Relaxed structures: I41md NbAs(103) on F-43m BeTe(110)

5 cells of NbAs(103) on 6 of BeTe(110), with [3-1-1] along [1-10]; the film is strained by +1.0% and −0.9% in the plane and +0.0% along its normal. The learned potential PET-MAD placed the film on the substrate, for up to three pairs of terminations. DFT then relaxed up to 6 Å on each side of the interface, with the rest of the substrate held and the rest of the film rigid, and the same atoms of each slab alone.

The interface (50 As, 60 Be, 50 Nb and 60 Te atoms), relaxed in r2SCAN+rVV10:
220
Lattice="-7.983 0 0 -3.9915 -16.9345 0 0 0 44.8" pbc="T T F"
Te -7.978 -15.634 6.767
Te -3.986 -15.634 6.767
Te -7.978 -9.989 6.767
Te -3.986 -9.989 6.767
Te -7.978 -4.344 6.767
Te -3.986 -4.344 6.767
Be -9.974 -14.522 7.408
Be -5.982 -14.522 7.408
Be -9.974 -8.877 7.408
Be -5.982 -8.877 7.408
Be -5.982 -3.232 7.408
Be -1.99 -3.232 7.408
Be -7.981 -16.922 8.849
Be -3.989 -16.922 8.849
Be -7.981 -11.277 8.849
Be -3.989 -11.277 8.849
Be -7.981 -5.632 8.849
Be -3.989 -5.632 8.849
Te -9.976 -12.698 8.931
Te -5.985 -12.698 8.931
Te -5.985 -7.053 8.931
Te -1.993 -7.053 8.931
Te -5.985 -1.408 8.931
Te -1.993 -1.408 8.931
Te -7.981 -15.535 10.896
Te -3.99 -15.535 10.896
Be -9.977 -14.122 10.922
Be -5.985 -14.122 10.922
Te -7.981 -9.89 10.896
Te -3.99 -9.89 10.896
Be -9.977 -8.478 10.922
Be -5.985 -8.478 10.922
Te -7.981 -4.246 10.896
Te -3.989 -4.246 10.896
Be -5.985 -2.833 10.922
Be -1.994 -2.833 10.922
Te -9.979 -12.701 12.892
Te -5.987 -12.701 12.892
Be -7.983 -11.29 12.892
Be -3.991 -11.29 12.892
Te -5.987 -7.056 12.892
Te -1.996 -7.056 12.892
Be -7.983 -5.645 12.892
Be -3.991 -5.645 12.892
Te -5.987 -1.411 12.892
Te -1.996 -1.411 12.892
Be -3.991 0 12.892
Be 0 0 12.892
Te -7.983 -15.523 14.888
Te -3.991 -15.523 14.888
Be -9.979 -14.112 14.888
Be -5.987 -14.112 14.888
Te -7.983 -9.878 14.888
Te -3.991 -9.878 14.888
Be -5.987 -8.467 14.888
Be -1.996 -8.467 14.888
Te -7.983 -4.234 14.888
Te -3.991 -4.234 14.888
Be -5.987 -2.822 14.888
Be -1.996 -2.822 14.888
Te -9.979 -12.701 16.884
Te -5.987 -12.701 16.884
Be -7.983 -11.29 16.884
Be -3.991 -11.29 16.884
Te -5.987 -7.056 16.884
Te -1.996 -7.056 16.884
Be -7.983 -5.645 16.884
Be -3.991 -5.645 16.884
Te -5.987 -1.411 16.884
Te -1.996 -1.411 16.884
Be -3.991 0 16.884
Be 0 0 16.884
Te -7.983 -15.523 18.879
Te -3.991 -15.523 18.879
Be -9.979 -14.112 18.879
Be -5.987 -14.112 18.879
Te -7.983 -9.878 18.879
Te -3.991 -9.878 18.879
Be -5.987 -8.467 18.879
Be -1.996 -8.467 18.879
Te -7.983 -4.234 18.879
Te -3.991 -4.234 18.879
Be -5.987 -2.822 18.879
Be -1.996 -2.822 18.879
Te -9.985 -12.656 20.835
Te -5.967 -12.682 20.815
Te -1.995 -1.39 20.809
Be -3.986 -0.007 20.824
Be -7.967 -11.284 20.883
Be -4.018 -11.278 20.886
Te -5.977 -7.077 20.925
Te -1.994 -7.084 20.877
Be -7.964 -5.651 20.888
Te -5.963 -1.421 20.851
Be -7.946 -0.022 20.86
Be -3.987 -5.629 20.955
Te -7.896 -15.414 22.692
Be -5.825 -14.182 22.688
Be -9.964 -14.143 22.714
Be -1.993 -2.832 22.739
Be -2.088 -8.681 22.756
Te -7.98 -4.146 22.834
Te -3.882 -15.58 22.858
Te -8.004 -9.968 22.942
Be -5.905 -2.773 22.865
Te -4.089 -9.986 22.975
Be -6.076 -8.49 22.958
Te -3.987 -4.201 23.028
Te -2.374 -7.15 24.518
Te -1.681 -1.18 24.502
Be -8.448 -5.671 24.648
Be -7.628 -16.659 24.689
Te -5.819 -12.954 24.734
Be -7.858 -11.634 24.741
Te -5.603 -1.153 24.746
Te -9.933 -12.89 24.823
Te -6.349 -6.882 24.814
Be -3.973 -11.444 25.002
Be -4.219 -5.691 25.21
Be -11.654 -16.775 25.342
As -7.221 -15.557 26.634
As -1.311 -5.197 26.678
As -8.638 -8.763 26.778
As -2.379 -1.978 26.879
As -7.827 -12.026 26.993
As -3.761 -14.921 27.098
As -4.566 -11.278 27.266
As -5.207 -8.057 27.327
As -6.113 -4.522 27.306
Nb -9.279 -14.18 27.423
Nb -2.759 -7.319 27.388
Nb -3.571 -4.149 27.441
As -7.089 -1.151 27.431
Nb -4.545 -0.671 27.442
Nb -9.964 -10.775 27.463
Nb -5.888 -13.525 27.842
Nb -7.452 -6.705 27.909
Nb -5.263 -16.827 28.031
Nb -6.713 -10.011 28.069
Nb -8.322 -3.277 28.096
As -9.231 -15.967 29.322
As -10.019 -12.596 29.314
As -2.793 -9.175 29.295
As -3.571 -5.827 29.348
As -4.418 -2.435 29.315
As -5.994 -15.221 29.901
Nb -11.429 -14.713 29.854
As -6.736 -11.894 29.914
Nb -4.22 -11.295 29.895
As -7.544 -8.42 29.921
As -8.328 -5.116 29.924
Nb -5.796 -4.539 29.923
Nb -4.989 -7.913 29.951
As -1.182 -1.658 29.968
Nb -6.604 -1.142 29.964
Nb -8.183 -13.953 30.582
Nb -8.95 -10.565 30.583
Nb -1.765 -7.189 30.609
Nb -2.554 -3.797 30.594
Nb -3.395 -0.401 30.605
As -11.41 -16.478 31.861
As -4.226 -13.091 31.861
As -5.024 -9.704 31.861
As -5.822 -6.317 31.861
As -6.621 -2.93 31.861
As -8.183 -15.746 32.513
Nb -5.631 -15.191 32.524
As -8.982 -12.359 32.513
Nb -6.43 -11.805 32.524
As -9.78 -8.972 32.513
Nb -7.228 -8.418 32.524
As -2.595 -5.585 32.513
Nb -8.026 -5.031 32.524
As -3.394 -2.199 32.513
Nb -0.842 -1.644 32.524
Nb -10.391 -14.46 33.172
Nb -3.206 -11.073 33.172
Nb -4.005 -7.686 33.172
Nb -4.803 -4.299 33.172
Nb -5.601 -0.912 33.172
As -6.415 -13.581 34.462
As -7.213 -10.194 34.462
As -8.012 -6.807 34.462
As -0.827 -3.42 34.462
As -1.625 -0.034 34.462
As -10.447 -16.251 35.055
Nb -7.844 -15.691 35.128
As -3.262 -12.864 35.055
Nb -8.642 -12.304 35.128
As -4.06 -9.477 35.055
Nb -9.44 -8.917 35.128
As -4.858 -6.091 35.055
Nb -2.256 -5.53 35.128
As -5.657 -2.704 35.055
Nb -3.054 -2.143 35.128
Nb -4.682 -14.968 35.924
Nb -5.48 -11.581 35.924
Nb -6.278 -8.194 35.924
Nb -7.077 -4.808 35.924
Nb -7.875 -1.421 35.924
As -8.796 -14.124 37.071
As -9.594 -10.737 37.071
As -2.41 -7.35 37.071
As -3.208 -3.963 37.071
As -4.006 -0.577 37.071
Nb -10.121 -16.216 37.505
Nb -10.919 -12.829 37.505
Nb -3.735 -9.443 37.505
Nb -4.533 -6.056 37.505
Nb -5.331 -2.669 37.505
Nb -6.739 -15.434 37.8
Nb -7.537 -12.047 37.8
Nb -8.335 -8.66 37.8
Nb -9.133 -5.273 37.8
Nb -1.949 -1.886 37.8
As -4.503 -16.698 38.095
As -5.302 -13.312 38.095
As -6.1 -9.925 38.095
As -6.898 -6.538 38.095
As -7.697 -3.151 38.095

The strained slab of I41md NbAs(103) alone (50 As and 50 Nb atoms), relaxed in r2SCAN+rVV10:
100
Lattice="-7.983 0 0 -3.9915 -16.9345 0 0 0 25.6" pbc="T T F"
As -7.069 -15.521 7.067
As -7.867 -12.134 7.067
As -8.666 -8.747 7.068
As -1.481 -5.36 7.068
As -2.279 -1.973 7.067
As -3.672 -14.745 7.658
As -4.47 -11.358 7.658
As -5.268 -7.971 7.658
As -6.067 -4.584 7.658
As -6.865 -1.197 7.658
Nb -9.115 -14.207 7.914
Nb -9.914 -10.82 7.914
Nb -2.729 -7.433 7.914
Nb -3.527 -4.046 7.914
Nb -4.325 -0.659 7.914
Nb -5.111 -16.857 8.341
Nb -5.909 -13.47 8.341
Nb -6.707 -10.083 8.341
Nb -7.506 -6.696 8.341
Nb -8.304 -3.309 8.341
As -9.193 -16.007 9.739
As -9.991 -12.62 9.739
As -2.806 -9.234 9.739
As -3.604 -5.847 9.739
As -4.403 -2.46 9.739
As -5.942 -15.265 10.274
Nb -11.395 -14.725 10.3
As -6.741 -11.878 10.274
Nb -4.21 -11.338 10.3
As -7.539 -8.491 10.274
Nb -5.009 -7.951 10.3
As -8.337 -5.104 10.274
Nb -5.807 -4.564 10.3
As -1.153 -1.718 10.274
Nb -6.605 -1.177 10.3
Nb -8.145 -13.982 10.967
Nb -8.943 -10.595 10.967
Nb -1.758 -7.208 10.967
Nb -2.557 -3.821 10.967
Nb -3.355 -0.434 10.967
As -11.398 -16.506 12.236
As -4.213 -13.119 12.236
As -5.011 -9.732 12.236
As -5.81 -6.345 12.236
As -6.608 -2.958 12.236
As -8.171 -15.774 12.888
Nb -5.619 -15.22 12.898
As -8.969 -12.387 12.888
Nb -6.417 -11.833 12.898
As -9.767 -9 12.888
Nb -7.215 -8.446 12.898
As -2.583 -5.613 12.888
Nb -8.014 -5.059 12.898
As -3.381 -2.227 12.888
Nb -0.829 -1.672 12.898
Nb -10.378 -14.488 13.547
Nb -3.193 -11.101 13.547
Nb -3.992 -7.714 13.547
Nb -4.79 -4.327 13.547
Nb -5.588 -0.941 13.547
As -6.402 -13.609 14.837
As -7.201 -10.222 14.837
As -7.999 -6.835 14.837
As -0.814 -3.449 14.837
As -1.613 -0.062 14.837
As -10.434 -16.279 15.429
As -3.249 -12.892 15.429
As -4.047 -9.506 15.429
As -4.846 -6.119 15.429
As -5.644 -2.732 15.429
Nb -7.831 -15.719 15.502
Nb -8.629 -12.332 15.502
Nb -9.428 -8.945 15.502
Nb -2.243 -5.559 15.502
Nb -3.041 -2.172 15.502
Nb -4.669 -14.996 16.298
Nb -5.467 -11.61 16.298
Nb -6.266 -8.223 16.298
Nb -7.064 -4.836 16.298
Nb -7.862 -1.449 16.298
As -8.783 -14.152 17.445
As -9.582 -10.765 17.445
As -2.397 -7.378 17.445
As -3.195 -3.992 17.445
As -3.993 -0.605 17.445
Nb -10.108 -16.244 17.879
Nb -10.907 -12.858 17.879
Nb -3.722 -9.471 17.879
Nb -4.52 -6.084 17.879
Nb -5.319 -2.697 17.879
Nb -6.726 -15.462 18.174
Nb -7.524 -12.075 18.174
Nb -8.322 -8.688 18.174
Nb -9.121 -5.301 18.174
Nb -1.936 -1.914 18.174
As -4.491 -16.727 18.469
As -5.289 -13.34 18.469
As -6.087 -9.953 18.469
As -6.886 -6.566 18.469
As -7.684 -3.179 18.469
